Relaxed structures from a DFT study of a neutral Ge atom on Si's site in clean Si(001)-2×1, strained by +3.0% in its plane

They can include metastable forms and reference structures, such as a clean host or a free molecule. Learned potentials proposed many of the starting structures, and made any amorphous part.

A slab (GeH32Si223), relaxed in r2SCAN+rVV10 with the first 64 atoms held:
256
Lattice="15.836 0 0 0 15.836 0 0 0 30" pbc="T T F"
H 1.154 1.98 6
H 2.805 1.98 6
H 5.113 1.98 6
H 6.764 1.98 6
H 9.072 1.98 6
H 10.723 1.98 6
H 13.031 1.98 6
H 14.682 1.98 6
H 1.154 5.939 6
H 2.805 5.939 6
H 5.113 5.939 6
H 6.764 5.939 6
H 9.072 5.939 6
H 10.723 5.939 6
H 13.031 5.939 6
H 14.682 5.939 6
H 1.154 9.898 6
H 2.805 9.898 6
H 5.113 9.898 6
H 6.764 9.898 6
H 9.072 9.898 6
H 10.723 9.898 6
H 13.031 9.898 6
H 14.682 9.898 6
H 1.154 13.857 6
H 2.805 13.857 6
H 5.113 13.857 6
H 6.764 13.857 6
H 9.072 13.857 6
H 10.723 13.857 6
H 13.031 13.857 6
H 14.682 13.857 6
Si 0 1.98 6.942
Si 3.959 1.98 6.942
Si 7.918 1.98 6.942
Si 11.877 1.98 6.942
Si 0 5.939 6.942
Si 3.959 5.939 6.942
Si 7.918 5.939 6.942
Si 11.877 5.939 6.942
Si 0 9.898 6.942
Si 3.959 9.898 6.942
Si 7.918 9.898 6.942
Si 11.877 9.898 6.942
Si 0 13.857 6.942
Si 3.959 13.857 6.942
Si 7.918 13.857 6.942
Si 11.877 13.857 6.942
Si 0 0 8.273
Si 3.959 0 8.273
Si 7.918 0 8.273
Si 11.877 0 8.273
Si 0 3.959 8.273
Si 3.959 3.959 8.273
Si 7.918 3.959 8.273
Si 11.877 3.959 8.273
Si 0 7.918 8.273
Si 3.959 7.918 8.273
Si 7.918 7.918 8.273
Si 11.877 7.918 8.273
Si 0 11.877 8.273
Si 3.959 11.877 8.273
Si 7.918 11.877 8.273
Si 11.877 11.877 8.273
Si 1.979 0 9.597
Si 5.938 0 9.605
Si 9.897 0 9.597
Si 13.856 0 9.605
Si 1.98 3.959 9.597
Si 5.937 3.956 9.603
Si 9.899 3.956 9.595
Si 13.857 3.959 9.605
Si 1.979 7.918 9.598
Si 5.939 7.918 9.605
Si 9.897 7.918 9.598
Si 13.856 7.918 9.605
Si 1.98 11.877 9.597
Si 5.937 11.88 9.603
Si 9.899 11.88 9.595
Si 13.857 11.877 9.605
Si 1.979 1.979 10.922
Si 5.938 1.979 10.937
Si 9.898 1.979 10.923
Si 13.857 1.979 10.937
Si 1.979 5.938 10.923
Si 5.935 5.934 10.932
Si 9.901 5.934 10.918
Si 13.856 5.938 10.937
Si 1.979 9.898 10.923
Si 5.935 9.902 10.932
Si 9.901 9.902 10.918
Si 13.856 9.898 10.937
Si 1.979 13.857 10.922
Si 5.938 13.857 10.937
Si 9.898 13.857 10.923
Si 13.857 13.857 10.937
Si 7.927 5.91 12.24
Si 7.927 9.925 12.24
Si 0.009 1.979 12.258
Si 3.95 1.979 12.258
Si 7.927 1.975 12.259
Si 11.869 1.979 12.258
Si 0.009 5.938 12.258
Si 3.95 5.938 12.259
Si 11.868 5.938 12.259
Si 0.009 9.897 12.259
Si 3.95 9.898 12.259
Si 11.868 9.898 12.259
Si 0.009 13.856 12.258
Si 3.95 13.857 12.258
Si 7.927 13.86 12.259
Si 11.869 13.857 12.258
Si 0.015 0 13.586
Si 3.95 0 13.588
Si 7.934 0 13.588
Si 11.869 0 13.588
Si 0.008 3.959 13.587
Si 3.943 3.959 13.587
Si 7.927 3.951 13.588
Si 11.862 3.959 13.587
Si 0.016 7.918 13.587
Si 3.943 7.918 13.589
Ge 7.935 7.918 13.589
Si 11.876 7.918 13.589
Si 0.008 11.877 13.587
Si 3.943 11.878 13.587
Si 7.927 11.884 13.588
Si 11.862 11.878 13.587
Si 1.983 0 14.943
Si 5.943 0 14.889
Si 9.902 0 14.944
Si 13.862 0 14.888
Si 1.975 3.959 14.944
Si 5.932 3.959 14.888
Si 9.895 3.959 14.944
Si 13.852 3.959 14.889
Si 1.979 7.918 14.945
Si 5.915 7.918 14.909
Si 13.866 7.918 14.889
Si 1.975 11.877 14.944
Si 5.932 11.877 14.888
Si 9.895 11.877 14.944
Si 13.852 11.877 14.888
Si 9.931 7.918 14.965
Si 5.938 1.98 16.205
Si 13.857 1.979 16.205
Si 5.934 5.935 16.211
Si 13.857 5.938 16.206
Si 5.934 9.901 16.211
Si 13.857 9.898 16.206
Si 5.938 13.856 16.205
Si 13.857 13.857 16.205
Si 1.979 1.979 16.284
Si 9.898 1.98 16.285
Si 1.979 5.938 16.285
Si 9.903 5.935 16.291
Si 1.979 9.898 16.285
Si 9.903 9.901 16.291
Si 1.979 13.857 16.284
Si 9.898 13.856 16.285
Si 4.001 1.978 17.573
Si 7.875 1.981 17.573
Si 11.921 1.978 17.574
Si 15.793 1.98 17.573
Si 3.998 5.935 17.578
Si 7.875 5.939 17.574
Si 11.924 5.935 17.579
Si 15.793 5.937 17.574
Si 3.998 9.9 17.578
Si 7.875 9.898 17.573
Si 11.924 9.9 17.578
Si 15.793 9.899 17.574
Si 4.001 13.857 17.573
Si 7.875 13.856 17.573
Si 11.92 13.857 17.574
Si 15.793 13.857 17.573
Si 3.99 0 18.904
Si 7.835 0 18.899
Si 11.909 0 18.904
Si 15.753 0 18.899
Si 4.039 3.956 18.902
Si 7.886 3.959 18.904
Si 11.962 3.956 18.903
Si 15.804 3.958 18.904
Si 3.99 7.918 18.904
Si 7.836 7.918 18.899
Si 11.911 7.918 18.904
Si 15.754 7.918 18.899
Si 4.039 11.879 18.902
Si 7.886 11.878 18.904
Si 11.962 11.879 18.903
Si 15.804 11.878 18.904
Si 1.944 0 20.101
Si 9.862 0 20.101
Si 2.013 3.957 20.104
Si 9.933 3.958 20.101
Si 1.944 7.918 20.102
Si 9.863 7.918 20.1
Si 2.013 11.879 20.103
Si 9.933 11.878 20.101
Si 5.909 0 20.354
Si 13.828 0 20.356
Si 5.967 3.959 20.355
Si 13.887 3.958 20.358
Si 5.909 7.918 20.355
Si 13.829 7.918 20.356
Si 5.967 11.878 20.355
Si 13.887 11.879 20.358
Si 1.978 1.978 21.395
Si 9.897 1.979 21.394
Si 1.979 5.938 21.393
Si 9.898 5.939 21.392
Si 1.979 9.898 21.393
Si 9.898 9.897 21.393
Si 1.978 13.858 21.395
Si 9.897 13.857 21.394
Si 5.938 1.979 21.735
Si 13.858 1.978 21.738
Si 5.938 5.938 21.734
Si 13.858 5.938 21.736
Si 5.938 9.898 21.735
Si 13.858 9.898 21.736
Si 5.938 13.857 21.735
Si 13.859 13.858 21.737
Si 0.133 1.879 22.925
Si 8.049 1.882 22.922
Si 3.826 2.077 22.922
Si 11.745 2.077 22.922
Si 3.826 5.841 22.92
Si 11.745 5.842 22.92
Si 0.134 6.035 22.922
Si 8.051 6.035 22.92
Si 0.133 9.8 22.922
Si 8.051 9.8 22.92
Si 3.826 9.997 22.921
Si 11.745 9.995 22.921
Si 3.826 13.76 22.922
Si 11.745 13.761 22.921
Si 0.134 13.956 22.925
Si 8.05 13.953 22.921
Si 2.948 0 23.636
Si 10.868 0.001 23.637
Si 1.011 3.957 23.634
Si 8.927 3.958 23.635
Si 2.949 7.919 23.633
Si 10.866 7.919 23.634
Si 1.012 11.877 23.634
Si 8.928 11.876 23.635
Si 0.726 -0.001 24.282
Si 8.645 -0.001 24.27
Si 3.233 3.959 24.273
Si 11.15 3.96 24.271
Si 0.728 7.918 24.273
Si 8.644 7.917 24.272
Si 3.234 11.878 24.275
Si 11.151 11.878 24.271
